Relaxed structures from a DFT study of gaseous WO2Cl2; name: dichlorodioxotungsten

They can include metastable forms and fragments. An ion may have rearranged or come apart. Learned potentials proposed many of the starting structures.

The cation of WO2Cl2 (2 Cl, 2 O and 1 W atoms, charge +1, doublet), relaxed in ωB97X-D3(BJ):
5
pbc="F F F"
W -0.015 0.021 0.013
O -0.334 1.566 -0.884
O -0.797 0.361 1.45
Cl 2.118 -0.265 0.386
Cl -0.973 -1.683 -0.964

The anion of WO2Cl2 (2 Cl, 2 O and 1 W atoms, charge -1, doublet), relaxed in ωB97X-D3(BJ):
5
pbc="F F F"
W -0.159 0.246 0.026
O -0.236 1.438 -1.218
O -1.084 0.63 1.43
Cl 2.066 -0.375 0.543
Cl -0.587 -1.938 -0.78
